Relaxed structures from a DFT study of one Kr atom in phosphosilicate glass with one P to eight Si (modelled as Si32P4O74)

They can include metastable forms, forms that only their symmetry keeps from distorting, and reference structures, such as a clean host or a free molecule. Many lattices were held, and may come from another functional. Learned potentials proposed many of the starting structures, and made any amorphous part.

A cell of the film with one added Kr (1 Kr, 74 O, 4 P and 32 Si atoms), relaxed in r2SCAN+rVV10:
111
Lattice="12.1253 0.0608 -0.2685 0.059 11.2453 0.1404 -0.2671 0.1407 11.6367" pbc="T T T"
O 11.163 3.57 0.065
O 2.435 4.001 0.055
Si 11.025 7.204 0.074
O 3.075 10.44 0.161
Si 6.474 8.012 0.315
O 5.05 8.773 0.308
Si 9.093 9.672 0.326
O 7.131 2.059 0.561
O 5.45 0.069 0.652
O 7.651 9.046 0.715
Si 3.505 3.087 0.83
Si 4.439 10.119 0.944
O 0.913 0.138 1.285
O 6.329 6.777 1.34
O 11.032 6.756 1.637
O 9.684 10.401 1.621
O 2.76 1.954 1.694
O 4.335 4.041 1.832
Si 7.613 2.336 2.096
O 8.495 3.698 2.268
Si 1.554 1.138 2.388
O 4.196 9.906 2.515
O 1.687 6.502 2.585
O 8.54 1.178 2.708
O 0.393 2.102 2.938
Si 6.004 6.74 2.927
O 6.251 2.58 2.972
Si 5.239 3.834 3.144
P 10.561 6.951 3.104
Si 9.205 10.93 3.068
O 9.491 5.861 3.346
O 6.057 5.207 3.401
O 4.592 7.444 3.357
O 10.127 8.282 3.474
O 2.205 0.347 3.618
Si 9.235 4.262 3.586
O 7.188 7.559 3.646
O 7.962 10.12 3.677
O 10.684 3.617 3.824
P 1.171 5.944 3.814
Si 4.351 8.99 3.834
O 1.097 4.399 3.917
O 11.82 6.464 3.951
Si 0.092 3.114 4.136
O 10.474 10.931 4.058
O 4.278 3.603 4.423
Si 7.223 8.953 4.467
O 3.04 9.27 4.742
O 5.672 9.413 4.686
O 8.335 4.035 4.905
O 2.004 6.401 5.079
Si 2.244 10.655 5.06
Si 11.258 10.616 5.428
O 0.718 10.34 5.451
O 0.439 2.444 5.558
O 7.961 8.645 5.855
Si 4.5 3.872 5.999
O 2.949 0.194 6.108
O 10.917 0.687 6.191
O 6.048 4.21 6.281
Si 7.647 4.47 6.306
O 10.783 9.338 6.3
O 3.637 5.189 6.479
P 2.183 5.77 6.533
O 8.001 6.027 6.546
Si 11.766 1.99 6.6
O 3.926 2.601 6.773
O 1.115 4.861 6.913
Si 7.987 7.562 7.042
Si 3.792 1.043 7.173
O 10.747 3.099 7.173
O 5.272 0.452 7.378
O 2.331 7.055 7.402
O 8.216 3.55 7.516
O 6.641 7.788 7.877
O 9.293 7.902 7.93
Si 10.461 9.021 7.85
O 0.644 1.471 8.029
Si 9.566 3.096 8.269
O 7.675 11.226 8.397
O 3.089 0.975 8.634
O 10.111 10.392 8.618
O 11.719 8.421 8.664
Si 6.134 11.287 8.853
O 9.447 1.676 9.028
Si 2.803 7.213 8.979
O 4.346 7.553 8.953
Si 1.775 1.772 9.122
Si 5.784 8.218 9.144
O 2.048 3.351 9.204
O 5.648 9.819 9.324
Si 9.03 11.379 9.258
O 9.906 4.226 9.389
Kr 5.942 4.582 9.652
O 2.509 5.835 9.729
O 2.024 8.402 9.717
O 5.921 1.116 9.922
Si 1.693 4.546 10.213
O 0.093 4.883 10.173
Si 0.514 8.643 10.223
O 6.497 7.61 10.464
O 1.337 1.284 10.589
P 10.829 4.628 10.576
O 0.391 10.139 10.807
O 8.724 10.908 10.778
O 10.228 6.047 10.89
Si 5.576 1.527 11.449
O 4.289 2.521 11.448
O 0.107 7.636 11.436
O 9.775 8.587 11.472
Si 1.324 11.18 11.611

A cell of the film with one added Kr (1 Kr, 74 O, 4 P and 32 Si atoms), relaxed in r2SCAN+rVV10:
111
Lattice="12.1253 0.0608 -0.2685 0.059 11.2453 0.1404 -0.2671 0.1407 11.6367" pbc="T T T"
O 2.438 4.035 0.035
Si 11.054 7.224 0.045
O 11.208 3.464 0.068
O 3.101 10.447 0.156
Si 6.482 7.99 0.345
Si 9.145 9.643 0.258
O 5.07 8.767 0.391
O 7.115 2.111 0.491
O 7.68 9.045 0.59
O 5.445 0.101 0.682
Si 3.483 3.101 0.818
Si 4.45 10.133 0.971
O 0.923 0.101 1.303
O 6.414 6.825 1.45
O 9.769 10.228 1.611
O 2.706 1.972 1.656
O 11.108 7.041 1.654
O 4.303 4.02 1.858
Si 7.619 2.304 2.03
O 8.529 3.631 2.274
Si 1.543 1.133 2.389
O 8.511 1.065 2.518
O 1.715 6.424 2.522
O 4.17 9.933 2.536
O 6.264 2.561 2.917
O 0.356 2.049 2.973
Si 6.008 6.736 3.012
Si 9.202 10.848 2.989
Si 5.24 3.798 3.144
O 9.563 5.834 3.142
P 10.599 6.984 3.115
O 6.022 5.184 3.413
O 4.594 7.468 3.389
O 2.25 0.383 3.614
Si 9.259 4.28 3.554
O 7.953 10.017 3.562
O 10.117 8.225 3.682
P 1.202 5.89 3.762
O 7.167 7.483 3.844
O 10.684 3.612 3.868
O 1.114 4.347 3.881
O 11.86 6.423 3.909
Si 4.344 9.019 3.853
O 10.426 10.937 4.027
Si 0.089 3.09 4.157
O 4.327 3.523 4.453
Si 7.217 8.962 4.502
O 5.672 9.461 4.681
O 3.036 9.301 4.767
O 8.349 4.194 4.881
O 2.052 6.349 5.016
Si 2.24 10.695 5.058
O 0.697 10.4 5.399
Si 11.236 10.657 5.388
Kr 7.525 1.151 5.576
O 0.452 2.463 5.595
O 7.938 8.809 5.924
Si 4.55 3.855 6.018
O 2.918 0.247 6.113
O 10.88 0.736 6.133
O 6.063 4.343 6.278
Si 7.661 4.618 6.287
O 10.783 9.392 6.285
O 3.593 5.107 6.487
P 2.165 5.744 6.489
O 8.022 6.17 6.514
Si 11.737 2.005 6.613
O 4.11 2.553 6.835
O 1.052 4.887 6.861
Si 8.002 7.68 7.072
Si 3.802 1.011 7.208
O 10.727 3.117 7.201
O 2.329 7.042 7.338
O 5.199 0.257 7.452
O 8.221 3.73 7.52
Si 10.483 9.106 7.84
O 6.677 7.839 7.949
O 9.312 7.997 7.957
O 0.577 1.435 8.057
Si 9.523 3.161 8.272
O 7.625 11.063 8.505
O 3.049 0.99 8.642
O 11.757 8.495 8.612
O 10.143 10.49 8.597
Si 2.793 7.19 8.917
O 4.348 7.465 8.885
Si 6.08 11.17 8.935
O 9.287 1.723 8.962
Si 1.723 1.761 9.13
O 1.975 3.344 9.187
Si 5.756 8.143 9.203
Si 9.008 11.399 9.264
O 9.885 4.227 9.449
O 5.589 9.731 9.481
O 2.461 5.825 9.669
O 2.057 8.404 9.661
O 5.869 1.083 9.921
Si 1.661 4.549 10.198
O 0.064 4.889 10.199
Si 0.549 8.647 10.181
O 6.392 7.46 10.525
O 1.319 1.279 10.609
P 10.832 4.581 10.632
O 0.425 10.118 10.819
O 8.821 10.982 10.816
O 10.235 5.974 11.053
O 0.124 7.595 11.346
O 9.787 8.567 11.311
Si 5.549 1.544 11.438
O 4.272 2.551 11.426
Si 1.34 11.169 11.626

A cell of the film with one added Kr (1 Kr, 74 O, 4 P and 32 Si atoms), relaxed in r2SCAN+rVV10:
111
Lattice="12.1253 0.0608 -0.2685 0.059 11.2453 0.1404 -0.2671 0.1407 11.6367" pbc="T T T"
O 2.424 3.927 -0.004
Si 11.012 7.166 0.053
O 3.107 10.438 0.114
O 10.955 3.547 0.158
Si 9.083 9.638 0.347
Si 6.493 7.966 0.36
O 5.075 8.74 0.393
O 7.147 2.072 0.548
O 5.475 0.061 0.641
Si 3.52 3.076 0.803
O 7.667 8.994 0.774
Si 4.451 10.12 0.946
O 0.975 0.135 1.35
O 6.391 6.706 1.352
O 11.081 6.689 1.606
O 9.667 10.434 1.6
O 2.796 1.959 1.71
O 4.328 4.066 1.786
Si 7.608 2.356 2.092
O 8.501 3.708 2.311
Si 1.598 1.165 2.442
O 4.115 9.989 2.506
O 1.813 6.206 2.556
O 8.499 1.177 2.719
O 6.231 2.605 2.941
Si 5.975 6.741 2.92
O 0.449 2.146 3.015
Si 9.163 10.926 3.049
Si 5.204 3.845 3.117
P 10.636 6.945 3.07
O 4.568 7.522 3.146
O 5.979 5.221 3.437
O 9.597 5.845 3.391
O 10.175 8.28 3.39
Si 9.244 4.264 3.631
O 2.222 0.416 3.711
O 7.141 7.541 3.688
O 7.945 10.084 3.653
Si 4.308 9.002 3.782
O 10.665 3.56 3.906
P 1.257 5.889 3.852
O 11.94 6.554 3.89
O 10.435 10.907 4.029
O 1.083 4.391 4.2
Si 0.084 3.09 4.255
O 4.227 3.566 4.376
Si 7.158 8.96 4.464
O 5.622 9.469 4.613
O 2.965 9.244 4.663
O 8.305 4.099 4.934
O 2.036 6.474 5.087
Si 2.193 10.612 5.063
O 0.654 10.283 5.392
Si 11.201 10.549 5.39
O 0.389 2.438 5.703
O 4.426 7.103 5.799
O 7.87 8.687 5.875
Si 4.439 3.775 5.961
O 10.84 0.613 6.154
P 3.187 6.437 6.171
O 5.964 4.197 6.272
Si 7.557 4.512 6.316
O 10.726 9.286 6.285
O 2.906 11.296 6.339
O 3.379 4.923 6.503
O 7.886 6.067 6.587
Si 11.668 1.872 6.671
O 3.927 2.457 6.688
Kr 11.512 5.836 6.854
Si 7.879 7.61 7.068
Si 3.73 0.944 7.19
O 10.64 2.955 7.273
O 5.187 0.321 7.415
O 2.421 7.039 7.385
O 8.12 3.591 7.53
Si 10.389 9.042 7.849
O 6.551 7.847 7.92
O 9.195 7.954 7.955
O 0.528 1.301 8.097
Si 9.415 3.052 8.316
O 7.572 11.028 8.414
O 10.072 10.445 8.581
O 3.031 0.995 8.654
O 11.646 8.472 8.684
Si 6.044 11.183 8.896
Si 2.762 7.164 8.995
O 9.195 1.645 9.061
Si 1.679 1.722 9.134
O 1.832 3.329 9.113
O 4.323 7.381 9.135
Si 5.715 8.168 9.226
Si 8.915 11.315 9.257
O 9.787 4.165 9.44
O 5.483 9.762 9.432
O 2.297 5.808 9.69
O 1.979 8.395 9.659
O 5.921 1.085 9.91
Si 1.571 4.486 10.205
Si 0.486 8.642 10.219
O -0.031 4.767 10.271
O 6.517 7.582 10.502
O 1.308 1.28 10.634
P 10.685 4.574 10.642
O 8.663 10.834 10.775
O 10.141 6.028 10.888
O 0.397 10.111 10.878
Si 5.597 1.521 11.439
O 4.316 2.525 11.421
O 0.089 7.576 11.385
O 9.792 8.575 11.5
Si 1.343 11.167 11.655

A cell of the film with one added Kr (1 Kr, 74 O, 4 P and 32 Si atoms), relaxed in r2SCAN+rVV10:
111
Lattice="12.1253 0.0608 -0.2685 0.059 11.2453 0.1404 -0.2671 0.1407 11.6367" pbc="T T T"
O 11.106 3.497 0.062
Si 11.011 7.181 0.094
O 5.194 8.99 0.242
O 3.047 10.414 0.203
Si 6.531 8.107 0.346
Si 9.189 9.698 0.316
O 7.139 2.042 0.507
Kr 3.393 6.727 0.646
O 7.738 9.11 0.692
O 5.327 0.222 0.83
Si 3.477 3.041 0.765
Si 4.423 10.176 0.995
O 0.845 0.123 1.275
O 6.359 6.966 1.461
O 2.742 1.871 1.593
O 9.774 10.352 1.65
O 10.968 6.831 1.681
O 4.257 3.964 1.834
Si 7.603 2.283 2.053
O 8.496 3.631 2.235
Si 1.529 1.123 2.352
O 4.159 9.806 2.528
O 1.468 6.591 2.648
O 8.503 1.102 2.662
O 0.419 2.134 2.926
O 6.238 2.55 2.917
Si 5.998 6.756 3.022
Si 5.221 3.795 3.109
P 10.454 6.938 3.142
Si 9.208 10.876 3.069
O 6.031 5.18 3.319
O 9.395 5.823 3.283
O 4.578 7.413 3.511
O 2.182 0.326 3.577
Si 9.2 4.221 3.555
O 10.004 8.244 3.572
O 7.969 10.061 3.69
O 10.661 3.607 3.808
P 1.038 5.971 3.876
O 7.157 7.5 3.852
Si 4.328 8.983 3.901
O 1.056 4.423 3.953
O 11.672 6.407 4.027
Si 0.073 3.114 4.138
O 10.476 10.909 4.058
O 4.317 3.561 4.43
Si 7.202 8.961 4.551
O 5.656 9.465 4.707
O 3.02 9.301 4.8
O 8.294 3.993 4.871
O 1.902 6.454 5.099
Si 2.237 10.705 5.07
Si 11.237 10.639 5.447
O 0.714 10.433 5.511
O 0.402 2.437 5.56
O 2.985 0.298 6.049
Si 4.519 3.905 5.993
O 7.881 8.725 5.986
O 10.809 0.721 6.165
O 6.046 4.332 6.282
Si 7.657 4.504 6.272
O 10.792 9.343 6.309
O 3.597 5.201 6.401
P 2.156 5.794 6.527
O 8.116 6.044 6.455
Si 11.717 1.976 6.597
O 4.007 2.643 6.83
O 1.093 4.891 6.934
Si 7.999 7.536 7.07
Si 3.822 1.075 7.173
O 10.763 3.122 7.211
O 5.278 0.437 7.401
O 2.364 7.08 7.379
O 8.2 3.582 7.493
O 6.66 7.542 7.948
Si 10.469 9.019 7.859
O 0.589 1.342 7.984
O 9.296 7.908 7.957
Si 9.538 3.118 8.262
O 7.671 11.16 8.455
O 3.066 0.959 8.603
O 10.137 10.402 8.616
O 11.722 8.395 8.659
Si 6.116 11.182 8.86
O 9.414 1.685 8.985
Si 2.792 7.146 8.973
O 4.354 7.389 9.035
Si 1.708 1.683 9.081
O 1.897 3.27 9.138
Si 5.791 8.074 9.174
O 5.637 9.681 9.197
Si 9.049 11.38 9.259
O 9.824 4.232 9.412
O 2.405 5.729 9.59
O 2.022 8.342 9.712
O 5.857 0.934 9.988
Si 1.6 4.47 10.149
O 0.013 4.853 10.184
Si 0.512 8.572 10.228
O 6.503 7.57 10.539
O 1.293 1.196 10.552
P 10.763 4.591 10.602
O 0.379 10.051 10.846
O 8.835 10.969 10.808
O 10.175 6 10.975
O 4.309 2.583 11.358
O 0.096 7.542 11.421
O 9.822 8.595 11.42
Si 5.544 1.524 11.458
O 2.113 4.058 11.618
Si 1.289 11.127 11.623

A cell of the film with one added Kr (1 Kr, 74 O, 4 P and 32 Si atoms), relaxed in r2SCAN+rVV10:
111
Lattice="12.1253 0.0608 -0.2685 0.059 11.2453 0.1404 -0.2671 0.1407 11.6367" pbc="T T T"
Si 10.937 7.211 -0.036
Si 9.119 9.694 0.228
Si 6.493 8.084 0.341
O 5.052 8.812 0.272
O 3.016 10.42 0.38
O 7.153 2.036 0.514
O 7.635 9.189 0.628
O 5.405 0.104 0.719
Si 3.535 3.093 0.75
Si 4.45 10.108 1.024
O 0.836 0.294 1.328
O 6.411 6.937 1.457
Kr 0.166 4.364 1.566
O 11.005 7.094 1.587
O 9.776 10.232 1.586
O 2.748 2.031 1.676
O 4.383 4.029 1.756
Si 7.667 2.252 2.051
O 8.661 3.527 2.273
Si 1.615 1.179 2.446
O 8.52 1.012 2.597
O 4.351 9.808 2.589
O 1.867 6.495 2.719
O 6.306 2.556 2.92
Si 6.074 6.728 3.021
Si 9.239 10.798 3.005
Si 5.283 3.808 3.073
O 9.597 5.764 3.099
P 10.556 6.975 3.064
O 0.567 2.089 3.255
O 6.131 5.157 3.308
O 2.361 0.243 3.507
O 4.657 7.379 3.508
Si 9.341 4.213 3.562
O 10.031 8.186 3.658
O 8.007 10 3.657
P 1.235 6.011 3.926
O 11.838 6.472 3.851
O 7.245 7.442 3.863
Si 4.436 8.941 3.938
O 10.786 3.622 3.995
O 10.522 10.86 3.972
O 1.22 4.478 4.237
Si 0.22 3.17 4.386
O 4.314 3.613 4.36
Si 7.294 8.904 4.563
O 8.34 4.136 4.82
O 3.119 9.265 4.819
O 5.749 9.379 4.787
Si 2.319 10.666 5.026
O 1.904 6.622 5.211
O 0.775 10.387 5.381
Si 11.307 10.62 5.351
O 0.58 2.524 5.813
Si 4.499 3.961 5.929
O 2.978 0.306 6.028
O 10.926 0.722 6.045
O 8.007 8.716 5.983
O 6.011 4.478 6.169
Si 7.629 4.579 6.205
O 10.836 9.379 6.273
O 3.526 5.196 6.407
O 8.157 6.068 6.544
P 2.152 5.917 6.613
Si 11.73 1.954 6.672
O 4.076 2.655 6.754
Si 3.821 1.105 7.134
O 10.667 3.074 7.108
O 1.039 5.11 7.084
Si 8.076 7.577 7.118
O 5.244 0.41 7.397
O 8.067 3.522 7.352
O 2.477 7.184 7.456
Si 10.515 9.132 7.836
O 6.707 7.642 7.956
O 9.372 7.986 7.999
Si 9.429 3.17 8.127
O 0.45 1.338 8.189
O 7.664 11.154 8.409
O 3.026 1.034 8.542
O 11.826 8.596 8.608
O 10.15 10.531 8.556
Si 6.118 11.198 8.846
O 9.299 1.792 8.952
O 9.76 4.53 9.001
Si 8.965 0.215 9.082
Si 1.7 1.733 9.121
O 1.884 3.329 9.106
Si 2.825 7.233 9.066
O 4.399 7.39 9.132
Si 5.829 8.105 9.202
O 5.644 9.711 9.271
O 2.318 5.857 9.689
O 2.087 8.448 9.815
O 5.9 0.998 9.937
Si 1.571 4.519 10.132
O -0.048 4.778 10.191
Si 0.543 8.688 10.236
P 10.576 4.581 10.329
O 6.551 7.565 10.544
O 1.43 1.256 10.629
O 8.82 11.018 10.768
O 10.121 5.96 10.949
O 0.388 10.131 10.938
O 10.326 3.384 11.118
O 9.68 8.569 11.248
O 0.025 7.575 11.305
Si 5.582 1.495 11.442
O 4.318 2.517 11.378
O 2.221 4.117 11.551
Si 1.306 11.207 11.714

A cell of the film with one added Kr (1 Kr, 74 O, 4 P and 32 Si atoms), relaxed in r2SCAN+rVV10:
111
Lattice="12.0731 -0.0934 -0.0073 -0.094 11.4388 0.0469 -0.0072 0.0464 11.8446" pbc="T T T"
O 3.05 1.066 0.097
O 0.413 0.6 0.218
O 5.587 1.698 0.246
Si 4.081 5.932 0.162
O 1.308 3.067 0.342
O 7.587 4.833 0.436
Si 8.542 10.201 0.399
O 9.91 11.045 0.369
Si 7.151 1.435 0.461
O 7.313 11.252 0.549
Si 1.631 1.516 0.69
Si 1.428 4.613 0.729
O 4.044 9.862 0.727
P 6.942 6.093 0.768
O 9.988 2.786 0.889
O 2.989 5.005 0.899
O 5.414 6 1.116
O 8.58 9.238 1.703
O 7.608 2.187 1.834
O 7.588 6.795 2.024
O 6.031 8.814 2.072
O 0.674 4.828 2.17
Si 4.643 9.6 2.181
O 1.66 1.297 2.283
Si 9.107 2.655 2.252
O 0.718 7.395 2.336
Si 7.5 8.362 2.516
O 4.893 11.018 2.949
P 0.533 6.133 3.033
O 9.3 4.037 3.094
O 3.629 8.698 3.082
O 9.589 1.48 3.243
O 11.628 -0.051 3.504
Si 1.127 0.4 3.493
O 1.781 10.429 3.635
O 11.191 5.866 3.685
O 7.739 8.532 4.104
Si 10.272 0.428 4.235
Si 10.275 4.627 4.237
O 1.583 5.859 4.181
Si 2.785 9.38 4.294
O 9.185 10.648 4.627
Si 5.052 11.121 4.561
O 1.521 1.331 4.749
O 11.315 3.508 4.801
O 4.798 1.221 4.951
O 6.551 10.741 4.987
Si 7.89 9.823 5.103
O 1.989 8.286 5.179
O 3.899 10.168 5.208
O 3.965 6.624 5.32
Si 2.333 6.713 5.345
O 9.387 5.147 5.493
O 10.656 1.128 5.652
Si 11.215 2.566 6.129
O 5.111 3.329 6.136
Si 1.687 1.446 6.319
P 4.685 1.851 6.378
O 6.065 5.676 6.58
Si 4.96 6.843 6.595
O 3.163 1.994 6.682
O 1.813 6.073 6.742
O 5.777 8.213 6.662
O 8.021 9.369 6.659
O 7.643 3.624 6.817
O 0.573 2.464 6.871
Si 9.065 4.388 6.897
O 1.424 11.358 6.951
Si 6.158 4.157 7.092
O 10.217 3.285 7.167
O 5.44 1.174 7.424
Si 6.833 8.918 7.679
O 4.02 6.82 7.922
O 9.021 5.408 8.136
Si 2.648 5.98 8.135
O 3.447 10.556 8.072
Kr 8.638 0.625 8.218
O 6.052 10.127 8.404
P 1.966 10.946 8.36
O 3.101 4.474 8.518
O 5.723 4.065 8.639
O 1.218 9.602 8.675
O 7.389 7.963 8.873
Si 4.68 10.447 9.164
O 1.895 0.548 9.33
O 11.364 5.659 9.284
O 1.804 6.607 9.337
Si 4.358 4.143 9.509
Si 9.784 5.446 9.564
O 4.841 0.264 10.1
O 4.268 9.159 10.072
O 4.044 2.768 10.228
Si 0.429 6.473 10.167
Si 0.594 9.431 10.211
O 9.209 6.747 10.345
O 11.498 10.438 10.29
O 9.64 4.057 10.352
Si 8.008 7.826 10.365
O -0.069 7.984 10.433
O 10.612 1.585 10.513
O 4.505 5.345 10.588
O 8.407 9.293 10.923
Si 4.356 1.443 11.079
O 8.062 2.071 11.099
Si 11.171 0.228 11.208
Si 9.569 2.671 11.155
O 1.864 9.519 11.209
Si 3.382 8.995 11.412
O 0.695 5.606 11.496
O 6.919 7.227 11.457
O 3.441 7.442 11.835

A cell of the film with one added Kr (1 Kr, 74 O, 4 P and 32 Si atoms), relaxed in r2SCAN+rVV10:
111
Lattice="12.0731 -0.0934 -0.0073 -0.094 11.4388 0.0469 -0.0072 0.0464 11.8446" pbc="T T T"
O 3.064 1.107 0.118
O 0.421 0.681 0.158
Si 4.091 6.021 0.159
O 5.612 1.693 0.304
O 1.343 3.118 0.355
Si 8.596 10.218 0.427
O 9.962 11.063 0.384
Si 7.182 1.444 0.474
O 7.556 4.865 0.467
O 7.362 11.265 0.565
Si 1.637 1.56 0.69
Si 1.435 4.665 0.736
O 10.02 2.786 0.835
P 6.944 6.144 0.79
O 4.077 9.93 0.752
O 2.983 5.098 0.867
O 5.412 6.103 1.127
O 8.629 9.26 1.737
O 7.67 2.196 1.836
O 7.596 6.834 2.049
O 6.077 8.893 2.096
Si 9.177 2.662 2.224
O 0.707 4.855 2.194
Si 4.675 9.654 2.206
O 1.629 1.314 2.279
O 0.754 7.419 2.385
Si 7.532 8.401 2.546
Kr 4.671 3.568 3.037
O 4.901 11.065 3.002
O 9.386 4.043 3.064
P 0.578 6.15 3.071
O 3.67 8.72 3.087
O 9.686 1.49 3.207
Si 1.164 0.418 3.515
O 11.677 -0.07 3.575
O 1.845 10.462 3.64
O 11.244 5.874 3.738
O 7.762 8.55 4.14
Si 10.303 0.439 4.243
Si 10.32 4.622 4.247
O 1.644 5.864 4.203
Si 2.818 9.387 4.303
O 9.194 10.672 4.604
Si 5.069 11.127 4.617
O 1.578 1.362 4.759
O 11.345 3.501 4.831
O 6.573 10.754 5.021
O 4.822 1.204 5.069
Si 7.919 9.85 5.127
O 2.006 8.297 5.177
O 3.931 10.148 5.243
Si 2.379 6.733 5.366
O 4.013 6.678 5.352
O 9.399 5.125 5.485
O 10.63 1.135 5.676
Si 11.219 2.559 6.158
O 5.12 3.34 6.223
Si 1.712 1.451 6.336
P 4.699 1.864 6.479
O 6.086 5.7 6.617
Si 5.002 6.889 6.634
O 5.835 8.252 6.708
O 8.072 9.444 6.697
O 3.171 2.009 6.75
O 7.659 3.636 6.843
O 1.863 6.093 6.765
O 0.576 2.439 6.895
Si 9.083 4.394 6.904
O 1.466 11.35 6.938
Si 6.185 4.185 7.142
O 10.223 3.282 7.195
O 5.449 1.215 7.545
Si 6.888 8.977 7.715
O 4.051 6.873 7.953
O 9.051 5.443 8.12
O 3.502 10.587 8.073
Si 2.692 6.006 8.16
O 6.123 10.196 8.443
P 2.013 10.957 8.353
O 3.169 4.505 8.537
O 5.786 4.11 8.699
O 1.277 9.61 8.679
O 7.44 8.01 8.898
Si 4.732 10.518 9.176
O 1.926 0.569 9.311
O 11.384 5.688 9.281
O 1.832 6.604 9.366
Si 4.413 4.198 9.554
Si 9.804 5.466 9.553
O 4.859 0.329 10.12
O 4.314 9.235 10.092
Si 0.443 6.498 10.176
Si 0.634 9.465 10.21
O 4.096 2.843 10.309
O 9.642 4.065 10.319
O 11.525 10.459 10.268
O 10.561 1.561 10.436
O 9.236 6.755 10.356
Si 8.053 7.853 10.388
O -0.025 8.018 10.438
O 4.544 5.43 10.598
O 8.473 9.312 10.95
Si 4.383 1.489 11.122
O 8.049 2.087 11.081
Si 9.563 2.672 11.109
Si 11.181 0.252 11.174
O 1.893 9.596 11.218
Si 3.414 9.081 11.424
O 0.659 5.639 11.518
O 6.957 7.273 11.476
O 3.448 7.526 11.832

A cell of the film with one added Kr (1 Kr, 74 O, 4 P and 32 Si atoms), relaxed in r2SCAN+rVV10:
111
Lattice="12.0731 -0.0934 -0.0073 -0.094 11.4388 0.0469 -0.0072 0.0464 11.8446" pbc="T T T"
O 0.35 0.651 0.113
O 2.995 1.056 0.091
Si 4.06 5.94 0.162
O 5.538 1.655 0.283
O 1.287 3.081 0.336
O 9.896 11.02 0.347
Si 7.11 1.402 0.448
O 7.566 4.824 0.45
Si 8.529 10.178 0.401
O 7.293 11.223 0.538
Si 1.569 1.518 0.657
Si 1.409 4.623 0.731
O 3.996 9.87 0.725
O 9.953 2.731 0.791
P 6.921 6.088 0.768
O 2.97 5.012 0.9
O 5.393 6.003 1.116
O 8.571 9.234 1.72
O 7.604 2.159 1.806
O 7.561 6.8 2.021
O 6.019 8.839 2.033
O 1.553 1.262 2.244
Si 9.115 2.622 2.184
O 0.661 4.827 2.176
Si 4.625 9.609 2.167
O 0.69 7.395 2.364
Si 7.471 8.366 2.516
O 4.858 11.035 2.928
O 9.337 4.006 3.016
P 0.522 6.124 3.05
O 3.646 8.688 3.087
O 9.623 1.454 3.172
Si 1.086 0.352 3.468
O 1.767 10.395 3.579
O 11.504 11.306 3.57
O 11.189 5.834 3.713
O 7.668 8.529 4.113
Si 10.236 0.395 4.202
Si 10.264 4.577 4.208
O 1.59 5.85 4.181
Si 2.774 9.374 4.278
Si 5.009 11.151 4.54
O 9.121 10.636 4.569
O 1.497 1.286 4.719
O 11.288 3.455 4.79
O 4.771 1.256 4.927
O 6.503 10.761 4.969
Si 7.832 9.836 5.091
O 1.996 8.279 5.174
O 3.857 10.204 5.192
O 3.972 6.625 5.333
Si 2.339 6.706 5.345
O 9.334 5.07 5.443
O 10.579 1.086 5.633
Si 11.165 2.511 6.116
O 5.057 3.356 6.145
Si 1.657 1.406 6.29
P 4.646 1.868 6.363
O 6.061 5.684 6.613
Si 4.954 6.851 6.618
Kr 10.992 8.047 6.589
O 3.119 1.99 6.654
O 1.814 6.06 6.737
O 5.757 8.233 6.689
O 7.98 9.442 6.664
O 7.599 3.596 6.823
O 0.523 2.396 6.851
Si 9.028 4.346 6.868
O 1.421 11.315 6.921
Si 6.126 4.156 7.105
O 10.165 3.229 7.153
O 5.405 1.186 7.402
Si 6.818 8.952 7.692
O 4.004 6.819 7.936
O 9.021 5.402 8.079
Si 2.634 5.969 8.137
O 3.449 10.544 8.057
P 1.962 10.922 8.336
O 6.061 10.162 8.442
O 3.086 4.464 8.524
O 5.701 4.054 8.654
O 1.227 9.575 8.661
O 7.385 7.975 8.864
Si 4.665 10.457 9.171
O 1.878 0.533 9.295
O 11.343 5.606 9.292
O 1.774 6.589 9.331
Si 4.338 4.142 9.524
Si 9.752 5.414 9.524
O 4.8 0.279 10.098
O 4.245 9.169 10.075
Si 0.398 6.453 10.159
Si 0.568 9.41 10.182
O 11.465 10.41 10.239
O 4.022 2.782 10.269
O 9.557 4.011 10.275
O 9.182 6.711 10.315
O 10.481 1.508 10.39
Si 7.995 7.804 10.356
O 11.968 7.874 10.389
O 4.484 5.357 10.587
O 8.404 9.26 10.933
O 7.97 2.039 11.049
Si 11.112 0.208 11.134
Si 4.314 1.439 11.097
Si 9.486 2.62 11.068
O 1.824 9.505 11.199
O 6.902 7.206 11.443
Si 3.348 8.999 11.408
O 0.673 5.621 11.507
O 3.419 7.448 11.835
